Relaxed point defects in CaB6 (Pm-3m)

Each is one defect in a periodic cell, named by the atoms that it adds and removes. Nearby atoms may have rearranged, and its site needn't be the most stable one. Unless it was free, the lattice is the bulk crystal's, which may come from another functional.

One B vacancy (B71Ca12, charge +1), loosely relaxed in r2SCAN+rVV10:
83
Lattice="4.1314 8.2628 4.1314 4.1314 4.1314 -8.2628 -4.1314 8.2628 -4.1314" pbc="T T T"
B 0.837 10.303 -10.349
B 1.803 14.452 -9.261
B 2.059 10.3 -9.104
Ca -0.008 12.309 -8.182
B 2.193 6.191 -7.461
B 1.844 14.46 -7.511
B -2.054 10.321 -7.354
B 2.037 10.312 -7.428
B 3.239 14.465 -6.351
B 2.005 15.697 -6.254
B 2.224 4.944 -6.185
B 1.013 6.189 -6.189
B 3.425 6.201 -6.215
B 2.215 7.449 -6.192
B 2.107 9.105 -6.186
B 4.985 10.343 -6.188
B 3.304 10.363 -6.201
B 2.035 11.562 -6.212
B 2.004 13.23 -6.247
B 6.161 13.233 -6.223
B 0.78 14.467 -6.153
B 4.916 14.457 -6.25
B 6.161 15.682 -6.222
B 2.042 17.361 -6.193
B 3.307 18.553 -6.188
B -2.085 9.094 -6.12
B 0.816 10.3 -6.139
B -0.871 10.327 -6.037
B 2.086 10.343 -4.962
B 6.224 10.363 -4.953
B 2.09 14.474 -5.025
B 6.188 14.459 -4.995
B 2.224 6.195 -4.939
B -2.275 10.327 -4.862
Ca 4.137 12.393 -4.172
Ca 4.142 16.527 -4.166
Ca 0.017 8.237 -4.101
Ca 4.134 8.351 -4.068
Ca 0.014 12.443 -4.117
B -2.053 6.165 -3.317
B 2.109 6.185 -3.281
B 2.047 10.336 -3.308
B 6.203 10.349 -3.277
B 2.167 14.481 -3.336
B -2.375 10.332 -3.104
B 0.784 2.05 -2.078
B -2.074 4.939 -2.082
B -0.832 6.151 -2.074
B 0.823 6.187 -2.084
B -2.037 7.385 -2.079
B 2.043 7.432 -2.062
B -1.961 9.01 -2.07
B 2.048 9.101 -2.073
B -0.933 10.318 -2.073
B 0.786 10.342 -2.095
B 3.273 10.34 -2.051
B -1.947 11.64 -2.056
B 2.06 11.571 -2.089
B 2.128 13.233 -2.103
B -0.788 14.511 -2.082
B 0.907 14.476 -2.101
B 3.408 14.462 -2.073
B 2.138 15.696 -2.063
B 2.025 3.295 -1.991
B 2.049 4.963 -2.033
B 3.273 6.2 -2.001
B 4.962 10.36 -2.029
B 6.251 11.553 -2.029
B 2.134 14.44 -0.854
B 2.03 6.214 -0.818
B 2.002 10.344 -0.848
B 6.229 10.316 -0.79
Ca -0.002 4.206 -0.047
Ca -0.014 8.246 -0.024
Ca 4.116 8.281 0.001
Ca 0.014 12.411 -0.013
Ca 4.127 12.362 0.026
Ca 0.022 16.447 -0.048
B 2.066 6.215 0.841
B 2.026 10.329 0.804
B 3.258 10.325 2.009
B 2.126 5.006 2.079
B 2.076 7.451 2.059

One B vacancy (B71Ca12, charge +3), loosely relaxed in r2SCAN+rVV10:
83
Lattice="4.1314 8.2628 4.1314 4.1314 4.1314 -8.2628 -4.1314 8.2628 -4.1314" pbc="T T T"
B 2.008 11.553 -10.361
B 0.81 10.297 -10.331
B 2.068 13.17 -10.278
B 1.827 14.453 -9.167
B 2.033 10.326 -9.102
Ca -0.017 12.326 -8.181
Ca 4.153 12.354 -8.214
Ca 4.171 16.571 -8.203
B 1.904 14.464 -7.467
B 2.226 6.192 -7.442
B -2.057 10.323 -7.405
B 2.052 10.326 -7.432
B 3.266 14.472 -6.3
B 2.208 4.938 -6.181
B 1.003 6.189 -6.187
B 2.212 7.451 -6.189
B -2.07 9.084 -6.186
B 2.109 9.104 -6.19
B 0.826 10.305 -6.174
B 4.962 10.347 -6.177
B 3.301 10.363 -6.192
B 2.043 11.566 -6.202
B 2.023 13.229 -6.225
B 4.944 14.462 -6.2
B 2.014 15.697 -6.228
B 2.026 17.357 -6.2
B 3.286 18.549 -6.195
B 3.414 6.19 -6.147
B -0.839 10.326 -6.139
B 0.793 14.46 -6.149
B 2.06 10.336 -4.955
B 6.189 10.343 -4.958
B 2.087 14.471 -4.998
B 6.22 14.461 -4.97
B 2.188 6.196 -4.922
B -2.156 10.326 -4.937
Ca 0.071 8.194 -4.167
Ca 0.057 12.469 -4.175
Ca 4.122 16.521 -4.151
Ca 4.122 12.393 -4.143
Ca 4.106 8.341 -4.043
B -2.069 6.181 -3.323
B 2.095 6.199 -3.277
B -1.976 10.329 -3.33
B 2.017 10.332 -3.299
B 6.185 10.336 -3.292
B 2.156 14.462 -3.329
B 0.813 2.048 -2.072
B 2.039 3.303 -2.055
B -2.067 4.96 -2.084
B -0.845 6.218 -2.094
B 0.809 6.209 -2.08
B 2.018 9.097 -2.053
B 0.759 10.335 -2.052
B 3.249 10.343 -2.056
B 2.025 11.571 -2.07
B 6.23 11.551 -2.051
B 2.113 13.224 -2.089
B -0.802 14.46 -2.106
B 0.886 14.461 -2.102
B 3.39 14.457 -2.077
B 2.123 15.692 -2.077
B 2.039 4.966 -2.047
B 3.272 6.201 -2.007
B 2.042 7.438 -2.05
B -0.942 10.317 -2.038
B 4.939 10.35 -2.042
B -2 11.627 -2.012
B 2.108 14.449 -0.852
B 2.018 6.203 -0.82
B 2.001 10.344 -0.823
B 6.197 10.323 -0.813
Ca -0.057 4.222 -0.08
Ca -0.037 16.428 -0.078
Ca 4.124 8.262 -0.017
Ca 4.137 12.382 0.001
B 2.054 6.205 0.83
B 2.059 10.331 0.825
B 3.292 10.326 2.025
B 2.054 4.975 2.055
B 2.073 7.436 2.055
B 2.068 9.095 2.061
B 2.074 11.564 2.064

One B vacancy (B71Ca12, charge -1), loosely relaxed in r2SCAN+rVV10:
83
Lattice="4.1314 8.2628 4.1314 4.1314 4.1314 -8.2628 -4.1314 8.2628 -4.1314" pbc="T T T"
B 0.785 10.275 -10.333
B 1.842 11.66 -10.326
B 1.482 13.392 -10.332
B 2.001 15.787 -10.331
B 2.04 10.393 -9.099
B 1.901 14.604 -9.069
Ca 0.026 8.269 -8.284
Ca 4.053 12.454 -8.255
Ca 3.982 16.472 -8.328
Ca 0.005 12.346 -8.205
B 2.279 6.143 -7.437
B -2.051 10.313 -7.449
B 2.08 10.319 -7.429
B 2.019 14.475 -7.415
B 2.178 4.889 -6.205
B 3.614 5.92 -6.198
B 1.028 6.165 -6.199
B 2.341 7.354 -6.2
B -2.031 9.104 -6.198
B 2.187 9.051 -6.208
B -0.817 10.333 -6.202
B 0.861 10.266 -6.191
B 3.331 10.348 -6.186
B 4.996 10.378 -6.195
B 2.079 11.535 -6.179
B 2.069 13.21 -6.184
B 3.289 14.484 -6.189
B 4.973 14.524 -6.166
B 2.006 15.67 -6.162
B 1.98 17.329 -6.202
B 3.252 18.511 -6.202
B 0.819 14.413 -6.135
B 2.273 6.135 -4.968
B 2.069 10.288 -4.959
B -2.091 10.368 -4.977
B 6.217 10.382 -4.971
B 6.273 14.483 -4.97
B 2.085 14.439 -4.94
Ca 0.004 4.158 -4.126
Ca 4.148 8.26 -4.124
Ca -0.117 8.354 -4.089
Ca -0.115 12.363 -4.061
Ca 4.152 12.401 -4.137
B 2.118 6.182 -3.305
B -2.11 6.266 -3.298
B 1.991 10.308 -3.296
B 6.167 10.31 -3.306
B -2.209 10.478 -3.327
B 2.148 14.453 -3.289
B 0.844 2.056 -2.114
B 2.061 3.303 -2.103
B -2.036 5.03 -2.071
B 2.014 4.975 -2.062
B 0.809 6.267 -2.104
B -0.882 6.352 -2.08
B 2.082 7.431 -2.085
B 2.025 9.087 -2.056
B 0.689 10.233 -2.066
B -1.078 10.282 -2.062
B 3.209 10.346 -2.054
B 4.9 10.338 -2.065
B 6.191 11.511 -2.063
B 1.943 11.552 -2.071
B 0.896 14.51 -2.085
B 3.413 14.454 -2.05
B 2.154 15.701 -2.074
B 3.286 6.177 -2.023
B 2.072 13.232 -2.048
B 2.031 6.221 -0.838
B 1.967 10.332 -0.832
B 6.17 10.294 -0.84
B 2.11 14.487 -0.829
Ca 0.009 16.492 -0.071
Ca 0.055 4.16 0.001
Ca 4.116 8.271 -0.012
B 2.065 6.26 0.826
B 2.025 10.373 0.827
B 3.342 6.284 2.047
B 3.312 10.349 2.004
B 2.123 5.033 2.055
B 2.079 7.493 2.058
B 2.063 9.149 2.053
B 2.119 11.614 2.068

One B vacancy (B71Ca12, charge +2, atomic moments summing to 0.6 μB), loosely relaxed in r2SCAN+rVV10:
83
Lattice="4.1314 8.2628 4.1314 4.1314 4.1314 -8.2628 -4.1314 8.2628 -4.1314" pbc="T T T"
B 0.827 10.302 -10.339
B 1.757 14.455 -9.247
B 2.05 10.307 -9.102
Ca -0.015 12.311 -8.178
Ca 4.144 12.356 -8.242
B 1.851 14.462 -7.501
B 2.223 6.193 -7.446
B -2.058 10.321 -7.381
B 2.046 10.312 -7.428
B 3.248 14.468 -6.341
B 2.007 15.698 -6.253
B 2.223 4.942 -6.18
B 1.014 6.188 -6.189
B 3.433 6.196 -6.164
B 2.218 7.449 -6.184
B -2.077 9.088 -6.157
B 2.109 9.103 -6.181
B 0.819 10.3 -6.156
B 4.977 10.343 -6.177
B 3.303 10.362 -6.191
B 2.037 11.563 -6.21
B 2.01 13.229 -6.249
B 6.177 13.23 -6.211
B 4.928 14.459 -6.227
B 6.18 15.688 -6.21
B 2.033 17.361 -6.201
B 3.299 18.552 -6.19
B -0.859 10.325 -6.087
B 0.782 14.465 -6.148
B 2.066 10.343 -4.955
B 6.213 10.356 -4.954
B 2.09 14.472 -5.022
B 6.206 14.461 -4.979
B 2.203 6.194 -4.925
B -2.223 10.323 -4.902
Ca 4.13 12.39 -4.158
Ca 0.03 12.457 -4.15
Ca 4.133 16.528 -4.158
Ca 0.035 8.22 -4.13
Ca 4.113 8.35 -4.049
B -2.055 6.171 -3.321
B 2.101 6.191 -3.275
B 2.023 10.335 -3.299
B 6.198 10.347 -3.285
B 2.168 14.469 -3.339
B -2.174 10.336 -3.221
B 0.795 2.047 -2.075
B -2.069 4.945 -2.084
B -0.835 6.174 -2.083
B 0.817 6.193 -2.078
B -2.063 7.398 -2.084
B 2.04 7.434 -2.052
B 2.03 9.098 -2.06
B 0.769 10.338 -2.056
B 3.259 10.341 -2.055
B 2.041 11.572 -2.074
B 2.121 13.229 -2.098
B -0.791 14.496 -2.093
B 0.901 14.473 -2.107
B 3.405 14.458 -2.078
B 2.136 15.694 -2.076
B 2.029 3.298 -2.024
B 2.045 4.963 -2.038
B 3.27 6.2 -2.001
B -2.001 9.015 -2.047
B -0.942 10.318 -2.048
B 4.951 10.358 -2.038
B -1.971 11.641 -2.044
B 6.244 11.553 -2.038
B 2.125 14.447 -0.856
B 2.023 6.206 -0.815
B 2.004 10.343 -0.832
B 6.213 10.319 -0.802
Ca -0.03 4.217 -0.065
Ca -0.01 16.437 -0.069
Ca 4.122 8.273 -0.01
Ca 0.029 12.434 0.026
Ca 4.135 12.37 0.014
B 2.063 6.214 0.838
B 2.044 10.33 0.817
B 3.273 10.325 2.015
B 2.107 4.997 2.071
B 2.076 7.448 2.06

One interstitial Ca atom (B72Ca13, charge +2), loosely relaxed in r2SCAN+rVV10:
85
Lattice="4.1314 8.2628 4.1314 4.1314 4.1314 -8.2628 -4.1314 8.2628 -4.1314" pbc="T T T"
Ca 0.032 12.417 -11.158
B 0.861 10.299 -10.242
B 2.129 11.557 -10.233
B 2.122 13.256 -10.239
B 0.859 14.517 -10.235
B 2.122 14.51 -9.053
B 2.114 10.3 -9.047
Ca 0.041 8.246 -8.242
Ca 4.141 8.277 -8.246
Ca 0.034 12.417 -7.9
B 2.112 6.189 -7.409
B 2.095 10.323 -7.399
B -2.028 10.361 -7.433
B 2.105 14.495 -7.409
B 0.839 6.224 -6.189
B 2.064 7.45 -6.181
B -2.012 9.12 -6.247
B 2.07 9.108 -6.173
B 6.196 9.101 -6.195
B 0.852 10.346 -6.17
B 3.313 10.33 -6.168
B 4.968 10.323 -6.183
B -0.812 10.351 -6.171
B 2.096 11.572 -6.18
B 2.094 13.242 -6.195
B 0.852 14.472 -6.189
B 3.318 14.483 -6.177
B 4.972 14.49 -6.182
B 2.082 15.705 -6.176
B 2.069 17.37 -6.194
B 2.035 4.996 -6.123
B 3.297 6.253 -6.106
B 3.304 18.563 -6.128
B -2.087 10.307 -4.955
B 6.241 10.366 -4.974
B 6.247 14.441 -4.968
B 2.094 14.458 -4.959
B 2.04 6.241 -4.925
B 2.084 10.34 -4.944
Ca -0.014 4.174 -4.131
Ca 0.031 8.282 -4.108
Ca 4.122 8.303 -4.128
Ca 0.034 12.378 -4.115
Ca 4.126 12.403 -4.133
B -2.084 6.243 -3.272
B 2.06 6.224 -3.281
B -2.092 10.311 -3.269
B 2.079 10.348 -3.295
B 6.245 10.374 -3.288
B 2.109 14.441 -3.315
B 0.857 2.121 -2.12
B -2.043 4.972 -2.053
B 2.076 4.979 -2.062
B -0.812 6.191 -2.053
B 0.84 6.203 -2.059
B 3.307 6.212 -2.056
B 2.061 9.113 -2.062
B 3.307 10.337 -2.064
B 4.972 10.335 -2.068
B -0.812 10.356 -2.066
B 0.844 10.356 -2.076
B -2.041 11.578 -2.051
B 2.088 11.576 -2.063
B 2.09 13.234 -2.056
B 0.857 14.432 -2.129
B 3.315 14.462 -2.055
B 2.118 15.689 -2.118
B 2.089 3.315 -2.045
B 2.066 7.443 -2.049
B 6.173 11.564 -2.001
B 2.058 6.193 -0.833
B 6.194 10.328 -0.81
B 2.058 10.358 -0.84
B 2.047 14.497 -0.831
Ca 4.122 8.263 -0.338
Ca 0.012 8.276 0.012
Ca 0.015 12.402 0.005
B 2.038 6.172 0.81
B 2.041 10.377 0.808
B 3.296 6.162 1.996
B 2.033 7.424 1.998
B 2.031 9.123 1.997
B 3.299 10.379 1.998
B 2.073 11.578 2.073
Ca 4.138 8.27 2.933

One interstitial B atom (B73Ca12, charge +1), relaxed in r2SCAN+rVV10:
85
Lattice="4.1314 8.2628 4.1314 4.1314 4.1314 -8.2628 -4.1314 8.2628 -4.1314" pbc="T T T"
B 0.896 14.437 -10.51
B 0.824 10.276 -10.32
B 2.062 11.456 -10.215
B 2.068 13.083 -10.217
B 2.061 15.788 -10.188
B 2.065 14.427 -9.163
B 2.063 10.191 -9.076
Ca 4.017 8.348 -8.305
Ca 0.02 12.326 -8.247
B 2.062 6.159 -7.456
B 2.059 14.434 -7.48
B -2.061 10.272 -7.428
B 2.07 10.266 -7.429
B 3.341 6.17 -6.275
B 2.098 4.94 -6.191
B 0.862 6.166 -6.198
B 2.103 7.4 -6.218
B 2.076 9.068 -6.188
B -0.823 10.306 -6.244
B 0.835 10.295 -6.21
B 3.301 10.316 -6.202
B 4.961 10.329 -6.186
B 2.061 11.535 -6.22
B 2.068 13.209 -6.227
B 0.833 14.444 -6.23
B 3.297 14.444 -6.241
B 4.955 14.435 -6.225
B 2.059 15.676 -6.242
B 2.046 17.339 -6.211
B 3.288 18.556 -6.19
B -2.062 9.066 -6.139
B 6.198 9.156 -6.051
B 2.131 6.179 -4.98
B -2.063 10.34 -4.967
B 2.072 10.313 -4.976
B 6.187 14.432 -4.995
B 2.075 14.458 -4.994
B 6.182 10.441 -4.93
Ca 0.134 8.104 -4.173
Ca 8.139 12.263 -4.152
Ca 0.115 12.511 -4.171
Ca 4.164 16.478 -4.159
Ca 4.117 8.301 -4.099
Ca 4.133 12.385 -4.143
B -2.053 9.547 -3.452
B -2.061 11.095 -3.443
B -2.07 6.158 -3.282
B 2.087 6.164 -3.306
B 2.074 10.313 -3.326
B 6.178 10.362 -3.274
B 2.078 14.468 -3.308
B -0.889 10.313 -2.245
B 0.794 10.311 -2.155
B 0.824 2.046 -2.116
B 2.067 3.281 -2.06
B -2.073 4.903 -2.078
B 2.078 4.941 -2.069
B -0.834 6.144 -2.063
B 0.835 6.154 -2.067
B 3.303 6.181 -2.062
B 2.059 7.403 -2.068
B 2.035 9.078 -2.088
B 3.271 10.318 -2.069
B 2.034 11.546 -2.098
B 2.064 13.216 -2.081
B 3.316 14.437 -2.055
B 0.839 14.46 -2.056
B 4.944 10.318 -2.049
B 6.198 11.541 -2.009
B 2.082 15.675 -2.044
B 1.999 10.315 -0.866
B 2.071 6.162 -0.823
B 6.188 10.274 -0.817
B 2.071 14.435 -0.824
Ca 0.025 8.205 0.021
Ca 4.081 8.261 -0.015
Ca 0.023 12.396 0.023
Ca 4.082 12.36 -0.02
B 2.039 10.31 0.795
B 2.067 6.175 0.86
B 2.059 9.087 2.021
B 3.291 10.308 2.026
B 2.057 11.524 2.03
B 3.3 6.207 2.084
B 2.056 7.445 2.051

One interstitial B atom (B73Ca12, charge +3), loosely relaxed in r2SCAN+rVV10:
85
Lattice="4.1314 8.2628 4.1314 4.1314 4.1314 -8.2628 -4.1314 8.2628 -4.1314" pbc="T T T"
B 0.743 10.322 -10.338
B 1.808 11.658 -10.326
B 0.742 13.132 -10.264
B 2.001 10.354 -9.1
B 2.086 14.5 -9.094
Ca -0.147 12.246 -7.951
B 2.106 6.121 -7.456
B -2.088 10.311 -7.43
B 2.058 10.287 -7.445
B 2.037 14.428 -7.447
B 2.049 4.86 -6.229
B 3.392 5.921 -6.199
B 0.899 6.164 -6.21
B 5.002 6.463 -6.244
B 2.235 7.343 -6.214
B 2.16 9.03 -6.214
B -2.079 9.09 -6.202
B 0.846 10.235 -6.198
B -0.834 10.296 -6.189
B 3.319 10.315 -6.232
B 4.977 10.34 -6.221
B 2.063 11.507 -6.208
B 2.053 13.182 -6.22
B 0.804 14.404 -6.208
B 3.285 14.442 -6.233
B 4.955 14.505 -6.208
B 2.023 15.647 -6.219
B 2.027 17.303 -6.21
B 3.244 18.523 -6.205
B 2.091 6.119 -4.967
B -2.067 10.321 -4.975
B 2.097 10.289 -4.978
B 6.199 10.329 -4.988
B 2.067 14.428 -4.989
B 6.201 14.468 -4.98
Ca 0.109 8.239 -4.225
Ca 4.115 12.371 -4.171
Ca 4.068 16.508 -4.174
Ca 0.083 12.452 -4.149
Ca 4.116 8.335 -4.04
B -2.132 6.249 -3.326
B 2.039 6.179 -3.313
B 2.083 10.331 -3.319
B 6.182 10.285 -3.32
B -2.009 10.383 -3.344
B 2.101 14.455 -3.326
B 0.821 2.059 -2.065
B 2.036 3.295 -2.055
B -2.086 5.037 -2.09
B 1.976 4.977 -2.057
B 3.258 6.181 -2.068
B 0.777 6.287 -2.085
B -0.906 6.371 -2.088
B 2.058 7.447 -2.1
B 2.05 9.112 -2.08
B -1.801 9.152 -2.09
B 3.297 10.318 -2.076
B 4.939 10.268 -2.08
B -0.772 10.424 -2.079
B 0.864 10.386 -2.085
B 6.148 11.489 -2.082
B -1.993 11.633 -2.088
B 2.114 11.579 -2.09
B 2.123 13.241 -2.075
B 0.865 14.467 -2.111
B 3.35 14.495 -2.076
B 2.096 15.699 -2.102
B 2.029 6.233 -0.85
B 2.066 14.486 -0.855
B 2.069 10.349 -0.846
B 6.165 10.287 -0.836
Ca -0.023 4.234 -0.1
Ca 4.128 8.261 -0.052
Ca 4.125 12.334 -0.046
Ca 0.045 12.441 -0.005
Ca 0.093 8.275 0.088
B 2.064 6.23 0.802
B 2.067 10.366 0.812
B 2.104 5.011 2.025
B 3.318 6.231 2.019
B 2.063 7.455 2.04
B 2.056 9.136 2.033
B 3.295 10.363 2.046
B 2.083 11.613 2.059
Ca 4.028 8.171 3.814

One interstitial B atom (B73Ca12, charge -1), loosely relaxed in r2SCAN+rVV10:
85
Lattice="4.1314 8.2628 4.1314 4.1314 4.1314 -8.2628 -4.1314 8.2628 -4.1314" pbc="T T T"
B 0.872 14.438 -10.429
B 0.862 10.366 -10.344
B 2.08 15.751 -10.27
B 2.086 10.3 -9.095
B 2.085 14.504 -9.109
Ca 0.041 8.268 -8.281
Ca -0.005 12.361 -8.277
B 2.043 6.177 -7.436
B -2.045 10.345 -7.433
B 2.06 10.306 -7.432
B 2.045 14.46 -7.449
B 2.072 4.954 -6.214
B 0.836 6.197 -6.182
B 3.317 6.191 -6.218
B 2.085 7.418 -6.2
B -2.072 9.069 -6.25
B 2.073 9.082 -6.195
B 6.162 9.106 -6.199
B -0.829 10.276 -6.194
B 0.826 10.297 -6.193
B 3.285 10.328 -6.203
B 4.936 10.324 -6.224
B 2.045 11.55 -6.207
B 2.061 13.211 -6.222
B 3.299 14.442 -6.236
B 0.836 14.464 -6.198
B 4.959 14.452 -6.238
B 2.084 15.682 -6.206
B 6.188 15.688 -6.202
B 2.109 17.344 -6.193
B 3.323 18.6 -6.211
B 2.079 6.181 -4.967
B -2.08 10.225 -4.951
B 2.066 10.32 -4.961
B 6.161 10.316 -4.985
B 2.081 14.435 -4.983
B 6.176 14.446 -4.977
Ca 7.816 12.217 -4.276
Ca 4.053 12.378 -4.152
Ca 0.069 12.462 -4.156
Ca 0.002 4.143 -4.13
Ca -0.029 8.229 -4.136
Ca 4.139 8.234 -4.132
B -2.753 9.267 -3.586
B -2.062 6.179 -3.305
B 2.088 6.169 -3.302
B 2.098 10.316 -3.295
B 6.19 10.294 -3.305
B -1.789 10.491 -3.257
B 2.082 14.428 -3.316
B 0.827 2.061 -2.08
B -2.055 4.952 -2.064
B -0.807 6.167 -2.072
B 0.848 6.165 -2.076
B 3.31 6.192 -2.061
B -1.987 7.431 -2.083
B 2.067 7.416 -2.07
B -1.898 9.115 -2.073
B 2.083 9.083 -2.067
B 3.343 10.296 -2.073
B 4.991 10.297 -2.062
B 6.194 11.546 -2.08
B 2.136 11.553 -2.062
B 2.093 13.215 -2.073
B 0.825 14.432 -2.08
B 3.299 14.467 -2.067
B 2.042 15.674 -2.099
B 2.06 3.28 -2.025
B 2.09 4.942 -2.048
B -0.716 10.424 -1.951
B 0.903 10.357 -2.016
B 2.065 6.19 -0.84
B 2.145 10.328 -0.828
B 6.221 10.339 -0.835
B 2.057 14.458 -0.842
Ca -0.01 4.112 -0.012
Ca 0.007 8.242 -0.039
Ca 4.118 8.263 0.01
Ca 0.024 12.36 -0.002
B 2.043 6.19 0.814
B 2.089 10.331 0.822
B 3.275 6.178 2.038
B 2.029 7.424 2.027
B 2.046 9.089 2.038
B 3.293 10.318 2.068

One interstitial B atom (B73Ca12, charge -3), loosely relaxed in r2SCAN+rVV10:
85
Lattice="4.1314 8.2628 4.1314 4.1314 4.1314 -8.2628 -4.1314 8.2628 -4.1314" pbc="T T T"
B 1.133 12.923 -11.109
B 0.836 10.271 -10.332
B 2.013 11.574 -10.332
B 0.869 14.413 -10.216
B 2.268 13.247 -10.033
B 2.052 10.313 -9.093
B 2.161 14.609 -9.006
Ca 0.026 12.396 -8.381
Ca 0.03 8.276 -8.247
Ca 4.156 12.409 -8.22
B 2.097 6.182 -7.436
B -2.066 10.344 -7.446
B 2.047 10.333 -7.434
B 2.096 14.539 -7.382
B 6.137 11.549 -6.255
B 2.061 4.964 -6.223
B 0.828 6.214 -6.211
B 3.311 6.186 -6.157
B 2.059 7.444 -6.205
B -2.077 9.096 -6.219
B 2.047 9.102 -6.198
B -0.839 10.344 -6.215
B 0.82 10.347 -6.197
B 3.277 10.332 -6.212
B 4.927 10.317 -6.237
B 2.063 11.582 -6.212
B 2.069 13.242 -6.196
B 6.155 13.215 -6.235
B 0.832 14.465 -6.186
B 3.3 14.491 -6.153
B 4.959 14.484 -6.195
B 2.063 17.362 -6.187
B 3.304 18.576 -6.224
B 2.066 15.712 -6.133
B 2.045 6.199 -4.971
B -2.047 10.323 -4.963
B 6.161 10.293 -5.008
B 2.057 10.351 -4.97
B 6.204 14.443 -4.976
B 2.052 14.454 -4.938
Ca 4.124 8.235 -4.166
Ca 0 4.162 -4.1
Ca -0.086 8.262 -4.128
Ca -0.038 12.344 -4.114
Ca 4.104 12.4 -4.145
B -2.07 6.166 -3.293
B 2.059 6.202 -3.315
B -2.035 10.246 -3.276
B 2.085 10.347 -3.306
B 6.19 10.307 -3.327
B 2.059 14.447 -3.29
B 0.83 2.043 -2.07
B 2.048 3.308 -2.07
B 2.056 4.97 -2.08
B -0.832 6.192 -2.078
B 0.827 6.211 -2.085
B 3.298 6.21 -2.086
B 2.064 7.448 -2.085
B 2.073 9.106 -2.079
B 3.32 10.326 -2.079
B 4.972 10.321 -2.076
B 0.867 10.389 -2.068
B -2.062 11.57 -2.093
B 2.108 11.578 -2.063
B 6.21 11.563 -2.11
B 2.07 13.229 -2.055
B 0.813 14.438 -2.081
B 3.289 14.473 -2.073
B 2.04 15.693 -2.068
B -2.023 4.933 -2.042
B -0.764 10.467 -2.019
B 2.056 6.206 -0.861
B 6.2 10.352 -0.851
B 2.087 10.347 -0.842
B 2.049 14.458 -0.827
Ca 4.126 8.277 -0.091
Ca -0.025 4.178 -0.038
Ca -0.021 12.359 -0.025
B 2.031 6.19 0.789
B 2.053 10.342 0.819
B 2.017 4.944 2.003
B 3.26 6.164 2.02
B 3.292 10.302 2.044
B 2.09 11.559 2.069
Ca 3.857 8.145 3.734

One interstitial B atom (B73Ca12, charge +2, atomic moments summing to 0.6 μB), loosely relaxed in r2SCAN+rVV10:
85
Lattice="4.1314 8.2628 4.1314 4.1314 4.1314 -8.2628 -4.1314 8.2628 -4.1314" pbc="T T T"
B 0.777 10.314 -10.352
B 1.883 11.632 -10.338
B 0.711 13.133 -9.905
B 2.039 10.368 -9.105
B 2.046 14.453 -9.144
Ca -0.145 12.235 -7.838
B 2.099 6.134 -7.453
B 2.027 14.413 -7.471
B -2.098 10.289 -7.447
B 2.065 10.307 -7.445
B 5.034 6.36 -6.383
B 3.286 14.448 -6.255
B 2.029 15.657 -6.253
B 2.058 4.895 -6.217
B 3.369 6.014 -6.204
B 0.884 6.176 -6.211
B 2.183 7.372 -6.213
B 2.131 9.049 -6.224
B -2.082 9.086 -6.195
B -0.841 10.287 -6.221
B 0.84 10.254 -6.209
B 3.31 10.321 -6.215
B 4.972 10.336 -6.208
B 2.06 11.52 -6.194
B 2.057 13.193 -6.216
B 0.81 14.413 -6.212
B 4.957 14.49 -6.223
B 2.031 17.318 -6.238
B 3.262 18.537 -6.207
B 2.099 6.167 -4.971
B 2.077 10.288 -4.975
B -2.043 10.355 -5.004
B 6.204 10.351 -4.982
B 2.074 14.45 -5.002
B 6.195 14.462 -4.981
Ca 0.092 8.224 -4.22
Ca 4.123 12.384 -4.155
Ca 4.09 16.527 -4.183
Ca 4.116 8.322 -4.072
Ca 0.073 12.447 -4.116
B -1.941 10.467 -3.392
B -2.113 6.239 -3.326
B 2.052 6.194 -3.311
B 2.069 10.313 -3.314
B 6.192 10.315 -3.32
B 2.097 14.466 -3.332
B -1.923 9.18 -2.249
B 0.818 2.047 -2.064
B 2.022 3.287 -2.097
B -2.068 5.021 -2.083
B 1.993 4.971 -2.076
B 3.268 6.177 -2.061
B -0.879 6.321 -2.083
B 0.794 6.261 -2.089
B 2.066 7.437 -2.08
B 2.061 9.103 -2.063
B 3.299 10.323 -2.086
B 4.946 10.289 -2.095
B -0.782 10.385 -2.076
B 0.857 10.358 -2.067
B 6.168 11.509 -2.07
B -2.012 11.624 -2.082
B 2.095 11.571 -2.099
B 2.102 13.236 -2.09
B 0.857 14.468 -2.108
B 3.338 14.479 -2.082
B 2.09 15.694 -2.092
B 2.068 14.473 -0.858
B 2.034 6.208 -0.845
B 6.169 10.279 -0.849
B 2.083 10.351 -0.845
Ca -0.038 4.216 -0.098
Ca 4.142 12.352 -0.055
Ca 0.06 8.261 0.048
Ca 4.131 8.263 -0.048
Ca 0.043 12.43 0.017
B 2.057 6.213 0.811
B 2.076 10.364 0.813
B 3.314 6.226 2.026
B 2.063 7.452 2.036
B 2.058 9.125 2.03
B 2.095 5.005 2.056
B 3.294 10.349 2.053
B 2.078 11.599 2.059
Ca 4.047 8.186 3.92
